Relaxed structures from a DFT study of Ta(NH2)I adsorbed on N-terminated ε-TaN(10-11)

They can include metastable forms and reference structures, such as a clean host or a free molecule. Learned potentials proposed many of the starting structures, and made any amorphous part.

A slab (H2IN49Ta49), relaxed in rev-vdW-DF2 with the first 56 atoms held:
101
Lattice="10.7408 0 0 0 10.4199 0 0 0 25" pbc="T T F"
N 3.712 1.023 6
N 9.083 3.628 6
N 3.712 6.233 6
N 9.083 8.838 6
Ta 5.541 0 6.553
Ta 0.17 2.605 6.553
Ta 5.541 5.21 6.553
Ta 0.17 7.815 6.553
Ta 2.224 0 6.961
N 7.594 0.559 6.961
Ta 7.594 2.605 6.961
N 2.224 3.164 6.961
Ta 2.224 5.21 6.961
N 7.594 5.769 6.961
Ta 7.594 7.815 6.961
N 2.224 8.374 6.961
Ta 9.648 0 7.369
Ta 4.277 2.605 7.369
Ta 9.648 5.21 7.369
Ta 4.277 7.815 7.369
N 0.735 1.023 7.922
N 6.106 3.628 7.922
N 0.735 6.233 7.922
N 6.106 8.838 7.922
N 5.292 1.023 8.447
N 10.662 3.628 8.447
N 5.292 6.233 8.447
N 10.662 8.838 8.447
Ta 7.12 0 9
Ta 1.75 2.605 9
Ta 7.12 5.21 9
Ta 1.75 7.815 9
Ta 3.803 0 9.408
N 9.174 0.559 9.408
Ta 9.174 2.605 9.408
N 3.803 3.164 9.408
Ta 3.803 5.21 9.408
N 9.174 5.769 9.408
Ta 9.174 7.815 9.408
N 3.803 8.374 9.408
Ta 0.486 0 9.816
Ta 5.857 2.605 9.816
Ta 0.486 5.21 9.816
Ta 5.857 7.815 9.816
N 2.315 1.023 10.369
N 7.685 3.628 10.369
N 2.315 6.233 10.369
N 7.685 8.838 10.369
N 6.872 1.023 10.894
N 1.501 3.628 10.894
N 6.872 6.233 10.894
N 1.501 8.838 10.894
Ta 8.7 0 11.447
Ta 3.33 2.605 11.447
Ta 8.7 5.21 11.447
Ta 3.33 7.815 11.447
N 0.009 0.549 11.847
N 5.393 3.17 11.832
Ta 0.027 7.79 11.85
Ta 0.015 2.592 11.851
Ta 5.39 5.202 11.855
N 0.012 5.751 11.861
N 5.386 8.377 11.858
Ta 5.393 10.417 11.864
Ta 7.447 2.591 12.278
Ta 2.067 5.216 12.268
Ta 7.445 7.817 12.269
Ta 2.059 10.411 12.264
N 3.879 1.019 12.783
N 9.266 3.618 12.809
N 3.903 6.234 12.808
N 9.287 8.826 12.789
N 3.031 3.616 13.341
N 8.409 6.207 13.336
N 3.052 8.826 13.345
N 8.43 0.981 13.353
Ta 4.903 2.633 13.862
Ta 10.359 5.195 13.939
Ta 4.979 7.851 13.939
Ta 10.356 10.407 13.921
Ta 6.898 0 14.307
N 1.623 0.553 14.338
Ta 1.485 2.576 14.253
N 6.972 3.178 14.312
Ta 6.861 5.228 14.281
N 1.638 5.796 14.32
Ta 1.507 7.809 14.27
N 7.028 8.411 14.332
Ta 3.708 0.062 14.593
Ta 3.734 5.254 14.609
Ta 9.102 7.839 14.598
Ta 9.067 2.558 14.704
N 0.045 3.568 15.134
N 5.386 6.231 15.147
N 0.01 8.775 15.165
N 5.358 1.047 15.301
Ta 6.391 2.468 16.208
N 8.452 2.832 16.76
H 8.709 3.755 17.131
H 8.832 2.127 17.399
I 5.352 2.606 18.698

A slab (H2IN49Ta49), relaxed in rev-vdW-DF2 with the first 56 atoms held:
101
Lattice="10.7408 0 0 0 10.4199 0 0 0 25" pbc="T T F"
N 3.712 1.023 6
N 9.083 3.628 6
N 3.712 6.233 6
N 9.083 8.838 6
Ta 5.541 0 6.553
Ta 0.17 2.605 6.553
Ta 5.541 5.21 6.553
Ta 0.17 7.815 6.553
Ta 2.224 0 6.961
N 7.594 0.559 6.961
Ta 7.594 2.605 6.961
N 2.224 3.164 6.961
Ta 2.224 5.21 6.961
N 7.594 5.769 6.961
Ta 7.594 7.815 6.961
N 2.224 8.374 6.961
Ta 9.648 0 7.369
Ta 4.277 2.605 7.369
Ta 9.648 5.21 7.369
Ta 4.277 7.815 7.369
N 0.735 1.023 7.922
N 6.106 3.628 7.922
N 0.735 6.233 7.922
N 6.106 8.838 7.922
N 5.292 1.023 8.447
N 10.662 3.628 8.447
N 5.292 6.233 8.447
N 10.662 8.838 8.447
Ta 7.12 0 9
Ta 1.75 2.605 9
Ta 7.12 5.21 9
Ta 1.75 7.815 9
Ta 3.803 0 9.408
N 9.174 0.559 9.408
Ta 9.174 2.605 9.408
N 3.803 3.164 9.408
Ta 3.803 5.21 9.408
N 9.174 5.769 9.408
Ta 9.174 7.815 9.408
N 3.803 8.374 9.408
Ta 0.486 0 9.816
Ta 5.857 2.605 9.816
Ta 0.486 5.21 9.816
Ta 5.857 7.815 9.816
N 2.315 1.023 10.369
N 7.685 3.628 10.369
N 2.315 6.233 10.369
N 7.685 8.838 10.369
N 6.872 1.023 10.894
N 1.501 3.628 10.894
N 6.872 6.233 10.894
N 1.501 8.838 10.894
Ta 8.7 0 11.447
Ta 3.33 2.605 11.447
Ta 8.7 5.21 11.447
Ta 3.33 7.815 11.447
Ta 0.027 2.58 11.85
N 0.009 5.758 11.847
N 5.393 8.38 11.832
N 0.012 0.541 11.861
N 5.386 3.167 11.858
Ta 5.393 5.207 11.863
Ta 0.015 7.801 11.851
Ta 5.39 10.412 11.854
Ta 2.067 0.006 12.268
Ta 7.445 2.607 12.269
Ta 2.059 5.201 12.264
Ta 7.447 7.801 12.278
N 3.902 1.024 12.808
N 9.287 3.616 12.789
N 3.879 6.229 12.783
N 9.267 8.828 12.809
N 8.409 0.997 13.336
N 3.052 3.616 13.345
N 3.031 8.825 13.342
N 8.43 6.191 13.353
Ta 4.978 2.641 13.939
Ta 10.356 5.197 13.921
Ta 4.903 7.843 13.862
Ta 10.358 10.405 13.939
Ta 6.861 0.018 14.282
N 1.638 0.587 14.321
Ta 1.507 2.599 14.27
N 7.027 3.201 14.332
Ta 6.898 5.21 14.307
N 1.623 5.763 14.338
Ta 1.485 7.786 14.253
N 6.972 8.388 14.312
Ta 3.734 0.043 14.609
Ta 9.102 2.629 14.598
Ta 3.708 5.271 14.592
Ta 9.068 7.768 14.703
N 5.386 1.021 15.147
N 0.044 8.778 15.134
N 0.01 3.565 15.165
N 5.358 6.257 15.3
Ta 6.39 7.678 16.208
N 8.451 8.044 16.759
H 8.709 8.968 17.125
H 8.834 7.34 17.399
I 5.355 7.809 18.7

A slab (H2IN49Ta49), relaxed in rev-vdW-DF2 with the first 56 atoms held:
101
Lattice="10.7408 0 0 0 10.4199 0 0 0 25" pbc="T T F"
N 3.712 1.023 6
N 9.083 3.628 6
N 3.712 6.233 6
N 9.083 8.838 6
Ta 5.541 0 6.553
Ta 0.17 2.605 6.553
Ta 5.541 5.21 6.553
Ta 0.17 7.815 6.553
Ta 2.224 0 6.961
N 7.594 0.559 6.961
Ta 7.594 2.605 6.961
N 2.224 3.164 6.961
Ta 2.224 5.21 6.961
N 7.594 5.769 6.961
Ta 7.594 7.815 6.961
N 2.224 8.374 6.961
Ta 9.648 0 7.369
Ta 4.277 2.605 7.369
Ta 9.648 5.21 7.369
Ta 4.277 7.815 7.369
N 0.735 1.023 7.922
N 6.106 3.628 7.922
N 0.735 6.233 7.922
N 6.106 8.838 7.922
N 5.292 1.023 8.447
N 10.662 3.628 8.447
N 5.292 6.233 8.447
N 10.662 8.838 8.447
Ta 7.12 0 9
Ta 1.75 2.605 9
Ta 7.12 5.21 9
Ta 1.75 7.815 9
Ta 3.803 0 9.408
N 9.174 0.559 9.408
Ta 9.174 2.605 9.408
N 3.803 3.164 9.408
Ta 3.803 5.21 9.408
N 9.174 5.769 9.408
Ta 9.174 7.815 9.408
N 3.803 8.374 9.408
Ta 0.486 0 9.816
Ta 5.857 2.605 9.816
Ta 0.486 5.21 9.816
Ta 5.857 7.815 9.816
N 2.315 1.023 10.369
N 7.685 3.628 10.369
N 2.315 6.233 10.369
N 7.685 8.838 10.369
N 6.872 1.023 10.894
N 1.501 3.628 10.894
N 6.872 6.233 10.894
N 1.501 8.838 10.894
Ta 8.7 0 11.447
Ta 3.33 2.605 11.447
Ta 8.7 5.21 11.447
Ta 3.33 7.815 11.447
N 5.392 3.18 11.834
Ta 5.384 5.213 11.849
Ta 0.027 7.787 11.85
N 0.015 0.55 11.852
Ta 0.015 2.593 11.855
N 0.007 5.751 11.864
N 5.386 8.375 11.855
Ta 5.395 10.417 11.861
Ta 7.447 2.597 12.255
Ta 2.057 5.211 12.269
Ta 7.441 7.808 12.272
Ta 2.071 10.415 12.271
N 3.899 1.033 12.79
N 9.266 3.624 12.793
N 3.894 6.236 12.806
N 9.286 8.818 12.789
N 8.445 0.968 13.329
N 3.028 3.619 13.335
N 8.385 6.189 13.351
N 3.061 8.83 13.356
Ta 4.917 2.674 13.872
Ta 10.333 5.184 13.947
Ta 4.988 7.846 13.939
Ta 10.375 10.394 13.919
N 6.98 3.166 14.23
Ta 6.907 0.002 14.285
N 1.654 0.576 14.335
Ta 1.486 2.587 14.278
N 1.618 5.79 14.321
Ta 1.509 7.8 14.265
N 7.03 8.409 14.334
Ta 6.902 5.224 14.427
Ta 3.768 0.091 14.592
Ta 3.715 5.257 14.603
Ta 9.101 7.832 14.597
Ta 9.068 2.538 14.656
N 10.732 3.538 15.165
N 5.316 6.258 15.173
N 0.016 8.772 15.155
N 5.421 1.104 15.289
Ta 6.662 2.514 16.182
N 6.949 4.594 16.612
H 7.85 4.786 17.062
H 6.217 5.112 17.108
I 7.167 1.3 18.535

A slab (H2IN49Ta49), relaxed in rev-vdW-DF2 with the first 56 atoms held:
101
Lattice="10.7408 0 0 0 10.4199 0 0 0 25" pbc="T T F"
N 3.712 1.023 6
N 9.083 3.628 6
N 3.712 6.233 6
N 9.083 8.838 6
Ta 5.541 0 6.553
Ta 0.17 2.605 6.553
Ta 5.541 5.21 6.553
Ta 0.17 7.815 6.553
Ta 2.224 0 6.961
N 7.594 0.559 6.961
Ta 7.594 2.605 6.961
N 2.224 3.164 6.961
Ta 2.224 5.21 6.961
N 7.594 5.769 6.961
Ta 7.594 7.815 6.961
N 2.224 8.374 6.961
Ta 9.648 0 7.369
Ta 4.277 2.605 7.369
Ta 9.648 5.21 7.369
Ta 4.277 7.815 7.369
N 0.735 1.023 7.922
N 6.106 3.628 7.922
N 0.735 6.233 7.922
N 6.106 8.838 7.922
N 5.292 1.023 8.447
N 10.662 3.628 8.447
N 5.292 6.233 8.447
N 10.662 8.838 8.447
Ta 7.12 0 9
Ta 1.75 2.605 9
Ta 7.12 5.21 9
Ta 1.75 7.815 9
Ta 3.803 0 9.408
N 9.174 0.559 9.408
Ta 9.174 2.605 9.408
N 3.803 3.164 9.408
Ta 3.803 5.21 9.408
N 9.174 5.769 9.408
Ta 9.174 7.815 9.408
N 3.803 8.374 9.408
Ta 0.486 0 9.816
Ta 5.857 2.605 9.816
Ta 0.486 5.21 9.816
Ta 5.857 7.815 9.816
N 2.315 1.023 10.369
N 7.685 3.628 10.369
N 2.315 6.233 10.369
N 7.685 8.838 10.369
N 6.872 1.023 10.894
N 1.501 3.628 10.894
N 6.872 6.233 10.894
N 1.501 8.838 10.894
Ta 8.7 0 11.447
Ta 3.33 2.605 11.447
Ta 8.7 5.21 11.447
Ta 3.33 7.815 11.447
N 5.392 8.386 11.804
Ta 5.383 0.005 11.859
N 0.022 0.541 11.869
Ta 0.029 2.58 11.851
N 5.39 3.169 11.858
Ta 5.39 5.208 11.863
N 0.008 5.759 11.85
Ta 0.016 7.804 11.857
Ta 2.08 0.01 12.288
Ta 7.451 2.614 12.27
Ta 2.056 5.196 12.266
Ta 7.452 7.789 12.261
N 3.898 1.034 12.822
N 9.291 3.62 12.791
N 3.867 6.224 12.767
N 9.265 8.828 12.816
N 8.421 1 13.335
N 3.056 3.614 13.352
N 8.428 6.184 13.365
N 3.041 8.809 13.374
Ta 4.914 7.829 13.79
Ta 4.994 2.647 13.933
Ta 10.354 5.203 13.927
Ta 10.366 10.414 13.947
N 6.965 8.361 14.244
N 1.647 0.598 14.323
Ta 1.502 2.601 14.275
N 7.034 3.244 14.323
Ta 6.859 5.245 14.318
N 1.629 5.767 14.343
Ta 1.456 7.784 14.252
Ta 6.875 10.415 14.278
Ta 9.106 2.625 14.596
Ta 3.725 5.286 14.591
Ta 9.046 7.776 14.709
Ta 3.79 10.414 14.673
N 5.423 1.039 15.123
N 0.017 8.775 15.15
N 0.005 3.571 15.171
N 5.32 6.359 15.342
Ta 6.3 7.928 16.129
N 8.339 8.13 16.798
H 8.699 9.035 17.125
H 8.706 7.395 17.412
I 3.985 9.11 17.421

A slab (H2IN49Ta49), relaxed in rev-vdW-DF2 with the first 56 atoms held:
101
Lattice="10.7408 0 0 0 10.4199 0 0 0 25" pbc="T T F"
N 3.712 1.023 6
N 9.083 3.628 6
N 3.712 6.233 6
N 9.083 8.838 6
Ta 5.541 0 6.553
Ta 0.17 2.605 6.553
Ta 5.541 5.21 6.553
Ta 0.17 7.815 6.553
Ta 2.224 0 6.961
N 7.594 0.559 6.961
Ta 7.594 2.605 6.961
N 2.224 3.164 6.961
Ta 2.224 5.21 6.961
N 7.594 5.769 6.961
Ta 7.594 7.815 6.961
N 2.224 8.374 6.961
Ta 9.648 0 7.369
Ta 4.277 2.605 7.369
Ta 9.648 5.21 7.369
Ta 4.277 7.815 7.369
N 0.735 1.023 7.922
N 6.106 3.628 7.922
N 0.735 6.233 7.922
N 6.106 8.838 7.922
N 5.292 1.023 8.447
N 10.662 3.628 8.447
N 5.292 6.233 8.447
N 10.662 8.838 8.447
Ta 7.12 0 9
Ta 1.75 2.605 9
Ta 7.12 5.21 9
Ta 1.75 7.815 9
Ta 3.803 0 9.408
N 9.174 0.559 9.408
Ta 9.174 2.605 9.408
N 3.803 3.164 9.408
Ta 3.803 5.21 9.408
N 9.174 5.769 9.408
Ta 9.174 7.815 9.408
N 3.803 8.374 9.408
Ta 0.486 0 9.816
Ta 5.857 2.605 9.816
Ta 0.486 5.21 9.816
Ta 5.857 7.815 9.816
N 2.315 1.023 10.369
N 7.685 3.628 10.369
N 2.315 6.233 10.369
N 7.685 8.838 10.369
N 6.872 1.023 10.894
N 1.501 3.628 10.894
N 6.872 6.233 10.894
N 1.501 8.838 10.894
Ta 8.7 0 11.447
Ta 3.33 2.605 11.447
Ta 8.7 5.21 11.447
Ta 3.33 7.815 11.447
Ta 0.012 2.598 11.838
N 5.393 3.174 11.804
N 0.008 0.559 11.854
Ta 5.382 5.208 11.855
N 0.017 5.764 11.859
Ta 0.019 7.803 11.857
N 5.383 8.374 11.867
Ta 5.385 10.419 11.868
Ta 7.452 2.59 12.262
Ta 2.085 5.226 12.281
Ta 7.435 7.821 12.268
Ta 2.066 10.406 12.254
N 3.886 1.027 12.789
N 9.293 3.624 12.796
N 3.898 6.24 12.817
N 9.264 8.835 12.79
N 3.048 3.609 13.298
N 8.411 6.21 13.344
N 8.378 0.967 13.359
N 3.046 8.799 13.375
Ta 4.993 2.646 13.848
Ta 10.322 0.023 13.915
Ta 10.377 5.204 13.948
Ta 5.002 7.808 13.941
Ta 6.765 0.071 14.331
N 1.585 0.543 14.256
N 7.03 3.176 14.297
Ta 6.87 5.187 14.257
N 1.635 5.81 14.329
Ta 1.469 7.816 14.268
N 7 8.473 14.318
Ta 1.632 2.554 14.417
Ta 3.626 0.063 14.641
Ta 9.14 2.628 14.606
Ta 9.082 7.851 14.592
Ta 3.712 5.101 14.698
N 5.402 6.169 15.141
N 0.037 3.563 15.181
N 10.709 8.797 15.161
N 5.277 1.16 15.349
Ta 3.814 2.457 16.308
N 3.506 4.512 16.828
H 2.564 4.708 17.193
H 4.193 4.987 17.429
I 2.943 0.037 17.492
